Relaxed structures from a DFT study of AlMe2Cl adsorbed on aminated monoclinic HfO2(001), with 3.8 bridging NH2 and 3.8 bridging OH per nm²

They can include metastable forms and reference structures, such as a clean host or a free molecule. Learned potentials proposed many of the starting structures, and made any amorphous part.

A slab (AlC2ClH30Hf32N8O64), relaxed in r2SCAN+rVV10 with the first 40 atoms held:
138
Lattice="10.179 0 0 0 10.3684 0 0 0 33" pbc="T T F"
H 4.284 1.05 5.001
H 9.373 1.047 5
H 4.287 6.232 5
H 9.374 6.232 5.001
H 3.098 2.048 5.49
H 8.188 2.046 5.488
H 3.101 7.231 5.486
H 8.187 7.23 5.488
N 3.767 1.36 5.815
N 8.857 1.359 5.814
N 3.769 6.543 5.813
N 8.856 6.543 5.814
O 4.429 3.962 6.258
O 9.518 3.962 6.258
O 4.428 9.146 6.258
O 9.518 9.146 6.258
H 0.518 0.019 6.366
H 5.608 0.019 6.365
H 0.519 5.203 6.365
H 5.607 5.203 6.369
O 1.145 0.739 6.639
O 6.234 0.739 6.64
O 1.146 5.925 6.638
O 6.234 5.923 6.642
Hf 2.993 4.974 7.156
Hf 8.082 4.974 7.157
Hf 2.992 10.159 7.157
Hf 8.082 10.158 7.157
Hf 5.071 2.413 7.383
Hf 10.161 2.412 7.382
Hf 5.071 7.597 7.383
Hf 10.16 7.596 7.383
O 1.775 3.385 7.637
O 6.864 3.384 7.637
O 1.775 8.568 7.637
O 6.864 8.569 7.637
O 3.574 1.24 8.471
O 8.664 1.239 8.471
O 3.574 6.424 8.47
O 8.663 6.423 8.471
O 4.038 3.896 8.771
O 9.129 3.896 8.769
O 4.042 9.083 8.772
O 9.127 9.083 8.776
O 0.776 1.696 9.334
O 5.874 1.689 9.33
O 0.781 6.879 9.33
O 5.87 6.877 9.328
Hf 2.464 2.774 9.654
Hf 7.558 2.773 9.657
Hf 2.465 7.963 9.654
Hf 7.55 7.965 9.658
Hf 4.707 0.219 10.113
Hf 9.785 0.223 10.116
Hf 4.694 5.407 10.104
Hf 9.789 5.404 10.104
O 1.325 4.304 10.36
O 6.408 4.295 10.359
O 1.324 9.497 10.353
O 6.418 9.491 10.377
O 3.133 1.332 11.046
O 3.126 6.516 11.043
O 8.218 6.517 11.035
O 8.206 1.332 11.08
O 3.621 3.838 11.326
O 8.716 3.828 11.315
O 3.63 9.022 11.321
O 8.714 9.029 11.332
O 0.331 0.856 12.024
O 5.432 0.867 12.028
O 0.328 6.037 12.016
O 5.431 6.048 11.999
Hf 7.154 4.956 12.241
Hf 2.049 4.942 12.265
Hf 2.059 10.129 12.259
Hf 7.157 10.14 12.295
Hf 4.271 2.396 12.714
Hf 9.371 2.392 12.739
Hf 4.292 7.578 12.709
Hf 9.389 7.6 12.71
O 0.885 3.452 13.021
O 5.965 3.481 13.037
O 0.928 8.613 12.985
O 6.011 8.626 13.004
O 2.699 1.27 13.604
O 2.714 6.45 13.601
O 7.809 6.472 13.583
O 7.77 1.281 13.714
O 3.178 3.929 13.899
O 8.263 3.951 13.852
O 3.2 9.116 13.884
O 8.318 9.162 13.918
O 4.947 1.821 14.746
O 4.969 6.978 14.722
O 10.06 7.013 14.737
O 10.025 1.835 14.758
Hf 6.729 2.799 14.946
Hf 6.782 7.915 14.947
Hf 1.674 2.753 14.997
Hf 1.697 7.926 14.96
Hf 3.739 0.206 15.214
Hf 3.754 5.386 15.223
Hf 8.856 5.397 15.18
Hf 8.85 0.229 15.33
O 0.533 9.635 15.57
O 5.593 9.586 15.62
O 0.54 4.467 15.664
O 5.624 4.454 15.697
H 1.159 5.181 15.974
H 6.258 5.178 15.981
H 1.125 10.333 15.955
H 6.183 10.29 15.984
O 2.315 1.222 16.125
O 2.328 6.406 16.128
O 7.4 6.362 16.099
O 7.222 1.211 16.276
N 8.12 3.787 16.452
N 8.064 8.926 16.505
N 2.956 9.011 16.548
N 2.983 3.816 16.558
H 8.867 3.163 16.744
H 8.805 8.265 16.718
H 3.639 3.118 16.89
H 3.608 8.318 16.897
H 7.654 4.084 17.299
H 2.463 4.124 17.373
H 7.579 9.071 17.383
H 2.427 9.337 17.35
Cl 9.584 1.042 17.964
Al 7.32 1.248 18.112
H 5.748 9.495 18.299
H 5.97 3.447 18.502
C 6.441 10.048 18.942
C 6.748 2.889 19.038
H 7.55 3.598 19.264
H 7.13 9.314 19.373
H 5.843 0.051 19.78
H 6.309 2.608 20

A slab (AlC2ClH30Hf32N8O64), relaxed in r2SCAN+rVV10 with the first 40 atoms held:
138
Lattice="10.179 0 0 0 10.3684 0 0 0 33" pbc="T T F"
H 4.284 1.05 5.001
H 9.373 1.047 5
H 4.287 6.232 5
H 9.374 6.232 5.001
H 3.098 2.048 5.49
H 8.188 2.046 5.488
H 3.101 7.231 5.486
H 8.187 7.23 5.488
N 3.767 1.36 5.815
N 8.857 1.359 5.814
N 3.769 6.543 5.813
N 8.856 6.543 5.814
O 4.429 3.962 6.258
O 9.518 3.962 6.258
O 4.428 9.146 6.258
O 9.518 9.146 6.258
H 0.518 0.019 6.366
H 5.608 0.019 6.365
H 0.519 5.203 6.365
H 5.607 5.203 6.369
O 1.145 0.739 6.639
O 6.234 0.739 6.64
O 1.146 5.925 6.638
O 6.234 5.923 6.642
Hf 2.993 4.974 7.156
Hf 8.082 4.974 7.157
Hf 2.992 10.159 7.157
Hf 8.082 10.158 7.157
Hf 5.071 2.413 7.383
Hf 10.161 2.412 7.382
Hf 5.071 7.597 7.383
Hf 10.16 7.596 7.383
O 1.775 3.385 7.637
O 6.864 3.384 7.637
O 1.775 8.568 7.637
O 6.864 8.569 7.637
O 3.574 1.24 8.471
O 8.664 1.239 8.471
O 3.574 6.424 8.47
O 8.663 6.423 8.471
O 4.038 3.896 8.771
O 9.129 3.896 8.769
O 4.042 9.083 8.772
O 9.127 9.083 8.776
O 0.776 1.696 9.334
O 5.874 1.689 9.331
O 0.781 6.879 9.331
O 5.87 6.877 9.328
Hf 2.464 2.774 9.654
Hf 7.558 2.773 9.658
Hf 2.465 7.963 9.654
Hf 7.55 7.965 9.658
Hf 4.707 0.219 10.113
Hf 9.785 0.223 10.116
Hf 4.694 5.407 10.104
Hf 9.789 5.404 10.104
O 1.325 4.304 10.36
O 6.408 4.295 10.359
O 1.324 9.497 10.353
O 6.418 9.491 10.378
O 3.133 1.332 11.046
O 3.126 6.516 11.043
O 8.218 6.517 11.035
O 8.206 1.332 11.081
O 3.621 3.838 11.327
O 8.716 3.828 11.316
O 3.63 9.022 11.321
O 8.714 9.028 11.332
O 0.331 0.855 12.024
O 5.432 0.867 12.029
O 0.328 6.037 12.016
O 5.431 6.048 11.999
Hf 7.154 4.956 12.242
Hf 2.049 4.942 12.266
Hf 2.059 10.129 12.26
Hf 7.157 10.14 12.295
Hf 4.271 2.396 12.715
Hf 9.371 2.392 12.74
Hf 4.292 7.578 12.709
Hf 9.389 7.6 12.71
O 0.885 3.452 13.022
O 5.965 3.481 13.037
O 0.928 8.613 12.986
O 6.011 8.626 13.004
O 2.699 1.27 13.604
O 2.714 6.45 13.601
O 7.809 6.472 13.584
O 7.77 1.281 13.714
O 3.178 3.929 13.899
O 8.263 3.951 13.853
O 3.2 9.116 13.884
O 8.318 9.162 13.918
O 4.947 1.821 14.747
O 4.969 6.978 14.723
O 10.06 7.013 14.738
O 10.025 1.835 14.758
Hf 6.729 2.798 14.947
Hf 6.782 7.915 14.947
Hf 1.674 2.753 14.998
Hf 1.697 7.925 14.96
Hf 3.739 0.205 15.214
Hf 3.754 5.386 15.223
Hf 8.856 5.397 15.18
Hf 8.85 0.229 15.33
O 0.533 9.635 15.57
O 5.593 9.586 15.621
O 0.54 4.467 15.664
O 5.624 4.454 15.698
H 1.159 5.181 15.975
H 6.258 5.178 15.982
H 1.125 10.333 15.954
H 6.182 10.29 15.986
O 2.316 1.222 16.125
O 2.328 6.406 16.129
O 7.4 6.362 16.099
O 7.223 1.21 16.278
N 8.12 3.786 16.453
N 8.065 8.925 16.505
N 2.957 9.011 16.548
N 2.983 3.816 16.559
H 8.868 3.163 16.744
H 8.805 8.265 16.718
H 3.639 3.118 16.89
H 3.609 8.318 16.896
H 7.655 4.084 17.301
H 2.463 4.124 17.373
H 7.578 9.07 17.383
H 2.428 9.336 17.351
Cl 9.588 1.041 17.964
Al 7.325 1.247 18.113
H 5.75 9.496 18.307
H 5.971 3.444 18.498
C 6.449 10.046 18.946
C 6.747 2.888 19.037
H 7.548 3.598 19.265
H 7.14 9.308 19.369
H 5.859 0.047 19.791
H 6.305 2.607 19.998

A slab (AlC2ClH30Hf32N8O64), relaxed in r2SCAN+rVV10 with the first 40 atoms held:
138
Lattice="10.179 0 0 0 10.3684 0 0 0 33" pbc="T T F"
H 4.284 1.05 5.001
H 9.373 1.047 5
H 4.287 6.232 5
H 9.374 6.232 5.001
H 3.098 2.048 5.49
H 8.188 2.046 5.488
H 3.101 7.231 5.486
H 8.187 7.23 5.488
N 3.767 1.36 5.815
N 8.857 1.359 5.814
N 3.769 6.543 5.813
N 8.856 6.543 5.814
O 4.429 3.962 6.258
O 9.518 3.962 6.258
O 4.428 9.146 6.258
O 9.518 9.146 6.258
H 0.518 0.019 6.366
H 5.608 0.019 6.365
H 0.519 5.203 6.365
H 5.607 5.203 6.369
O 1.145 0.739 6.639
O 6.234 0.739 6.64
O 1.146 5.925 6.638
O 6.234 5.923 6.642
Hf 2.993 4.974 7.156
Hf 8.082 4.974 7.157
Hf 2.992 10.159 7.157
Hf 8.082 10.158 7.157
Hf 5.071 2.413 7.383
Hf 10.161 2.412 7.382
Hf 5.071 7.597 7.383
Hf 10.16 7.596 7.383
O 1.775 3.385 7.637
O 6.864 3.384 7.637
O 1.775 8.568 7.637
O 6.864 8.569 7.637
O 3.574 1.24 8.471
O 8.664 1.239 8.471
O 3.574 6.424 8.47
O 8.663 6.423 8.471
O 4.039 3.896 8.769
O 9.128 3.895 8.771
O 4.037 9.084 8.776
O 9.132 9.082 8.772
O 0.786 1.688 9.329
O 5.865 1.696 9.335
O 0.78 6.875 9.326
O 5.87 6.88 9.331
Hf 2.469 2.773 9.657
Hf 7.554 2.774 9.654
Hf 2.46 7.964 9.657
Hf 7.554 7.963 9.656
Hf 4.695 0.223 10.116
Hf 9.796 0.219 10.113
Hf 4.699 5.404 10.104
Hf 9.783 5.406 10.105
O 1.317 4.294 10.36
O 6.414 4.303 10.36
O 1.327 9.489 10.379
O 6.413 9.497 10.354
O 8.222 1.332 11.046
O 3.128 6.517 11.035
O 8.215 6.516 11.044
O 3.117 1.332 11.079
O 3.626 3.828 11.316
O 8.71 3.837 11.328
O 3.624 9.028 11.332
O 8.718 9.022 11.322
O 0.343 0.868 12.027
O 5.42 0.856 12.025
O 5.417 6.037 12.016
O 0.343 6.05 11.998
Hf 2.064 4.956 12.242
Hf 7.137 4.942 12.266
Hf 2.067 10.139 12.295
Hf 7.147 10.129 12.261
Hf 4.28 2.392 12.739
Hf 9.358 2.394 12.715
Hf 4.299 7.6 12.711
Hf 9.381 7.578 12.71
O 0.873 3.482 13.037
O 5.974 3.452 13.024
O 0.918 8.629 13.008
O 6.017 8.613 12.986
O 7.787 1.27 13.605
O 7.803 6.449 13.602
O 2.719 6.472 13.584
O 2.681 1.282 13.71
O 8.266 3.929 13.9
O 3.172 3.952 13.854
O 8.289 9.116 13.886
O 3.227 9.161 13.918
O 10.036 1.819 14.745
O 4.969 7.013 14.738
O 10.058 6.976 14.722
O 4.934 1.837 14.762
Hf 1.637 2.8 14.945
Hf 1.69 7.915 14.949
Hf 6.763 2.753 14.999
Hf 6.786 7.925 14.961
Hf 8.827 0.204 15.217
Hf 3.765 5.397 15.182
Hf 8.842 5.385 15.224
Hf 3.76 0.228 15.327
O 0.499 9.579 15.632
O 5.623 9.637 15.567
O 0.532 4.453 15.7
O 5.628 4.467 15.667
H 1.167 5.177 15.984
H 6.247 5.182 15.975
H 1.086 10.279 16.003
H 6.213 10.335 15.954
O 7.403 1.222 16.127
O 2.308 6.361 16.1
O 7.416 6.404 16.129
O 2.133 1.214 16.267
N 3.028 3.786 16.455
N 2.978 8.924 16.502
N 8.04 9.01 16.55
N 8.073 3.815 16.559
H 3.775 3.162 16.746
H 3.722 8.266 16.713
H 8.731 3.116 16.887
H 8.699 8.325 16.902
H 2.562 4.083 17.303
H 7.554 4.121 17.375
H 2.505 9.084 17.385
H 7.51 9.337 17.35
Cl 4.465 0.987 17.985
Al 2.209 1.246 18.097
H 1.037 9.154 18.47
H 0.909 3.454 18.557
C 1.159 10.148 18.904
H 0.141 0.183 19.007
C 1.695 2.881 19.066
H 2.51 3.576 19.287
H 1.511 10.002 19.932
H 1.272 2.584 20.031

A slab (AlC2ClH30Hf32N8O64), relaxed in r2SCAN+rVV10 with the first 40 atoms held:
138
Lattice="10.179 0 0 0 10.3684 0 0 0 33" pbc="T T F"
H 4.284 1.05 5.001
H 9.373 1.047 5
H 4.287 6.232 5
H 9.374 6.232 5.001
H 3.098 2.048 5.49
H 8.188 2.046 5.488
H 3.101 7.231 5.486
H 8.187 7.23 5.488
N 3.767 1.36 5.815
N 8.857 1.359 5.814
N 3.769 6.543 5.813
N 8.856 6.543 5.814
O 4.429 3.962 6.258
O 9.518 3.962 6.258
O 4.428 9.146 6.258
O 9.518 9.146 6.258
H 0.518 0.019 6.366
H 5.608 0.019 6.365
H 0.519 5.203 6.365
H 5.607 5.203 6.369
O 1.145 0.739 6.639
O 6.234 0.739 6.64
O 1.146 5.925 6.638
O 6.234 5.923 6.642
Hf 2.993 4.974 7.156
Hf 8.082 4.974 7.157
Hf 2.992 10.159 7.157
Hf 8.082 10.158 7.157
Hf 5.071 2.413 7.383
Hf 10.161 2.412 7.382
Hf 5.071 7.597 7.383
Hf 10.16 7.596 7.383
O 1.775 3.385 7.637
O 6.864 3.384 7.637
O 1.775 8.568 7.637
O 6.864 8.569 7.637
O 3.574 1.24 8.471
O 8.664 1.239 8.471
O 3.574 6.424 8.47
O 8.663 6.423 8.471
O 4.038 3.9 8.775
O 9.129 3.897 8.774
O 4.038 9.081 8.772
O 9.128 9.079 8.773
O 0.785 1.686 9.319
O 5.871 1.693 9.331
O 0.786 6.868 9.326
O 5.867 6.878 9.334
Hf 2.462 2.778 9.655
Hf 7.553 2.779 9.658
Hf 2.466 7.957 9.657
Hf 7.554 7.96 9.657
Hf 4.699 0.22 10.106
Hf 9.785 0.225 10.104
Hf 4.697 5.408 10.117
Hf 9.788 5.406 10.112
O 1.316 4.295 10.38
O 6.41 4.307 10.364
O 1.316 9.475 10.365
O 6.413 9.486 10.366
O 3.132 1.333 11.033
O 8.215 1.331 11.046
O 8.218 6.519 11.047
O 3.12 6.517 11.072
O 3.622 3.843 11.328
O 8.713 3.841 11.33
O 3.626 9.015 11.326
O 8.716 9.024 11.332
O 0.354 0.884 11.986
O 5.423 0.859 12.016
O 5.422 6.045 12.027
O 0.344 6.066 12.014
Hf 2.062 10.139 12.25
Hf 2.054 4.955 12.28
Hf 7.153 4.952 12.27
Hf 7.141 10.127 12.27
Hf 4.304 2.416 12.707
Hf 9.373 2.389 12.72
Hf 4.278 7.579 12.741
Hf 9.373 7.588 12.723
O 0.883 3.485 13.042
O 6.005 3.455 13.013
O 5.973 8.636 13.026
O 0.882 8.672 13.049
O 2.726 1.287 13.578
O 7.79 1.273 13.607
O 7.808 6.46 13.611
O 2.672 6.464 13.685
O 8.285 3.94 13.907
O 3.204 3.959 13.891
O 3.179 9.131 13.878
O 8.269 9.117 13.899
O 4.965 1.847 14.748
O 10.074 1.752 14.689
O 4.934 7.007 14.774
O 10.064 7.001 14.761
Hf 1.688 2.733 14.949
Hf 6.779 2.767 14.988
Hf 6.761 7.937 14.991
Hf 1.661 7.987 14.982
Hf 3.77 0.229 15.187
Hf 8.837 0.203 15.227
Hf 8.847 5.397 15.236
Hf 3.724 5.388 15.267
O 5.593 4.474 15.637
O 0.477 4.325 15.67
O 0.532 9.638 15.696
O 5.634 9.657 15.657
H 6.213 5.191 15.947
H 6.25 -0.001 15.977
H 1.157 10.363 15.987
O 2.31 1.198 16.099
O 7.421 1.238 16.135
O 7.392 6.4 16.12
O 2.311 6.475 16.282
N 3.005 3.763 16.518
N 3.041 9.035 16.508
N 8.03 3.85 16.575
H 0.708 4.54 16.6
N 8.063 8.994 16.556
H 3.73 3.086 16.731
H 3.779 8.403 16.8
H 8.671 3.159 16.946
H 8.721 8.3 16.893
H 2.571 9.351 17.348
H 2.514 3.914 17.396
H 7.506 4.203 17.368
H 7.551 9.309 17.373
Al 2.205 6.617 18.111
H 0.471 8.597 18.12
H 4.583 5.496 18.213
Cl 0.841 4.911 18.644
H 4.69 7.21 18.595
C 4.059 6.32 18.716
C 1.176 8.141 18.823
H 1.803 8.955 19.205
H 0.582 7.791 19.673
H 4.093 6.076 19.783
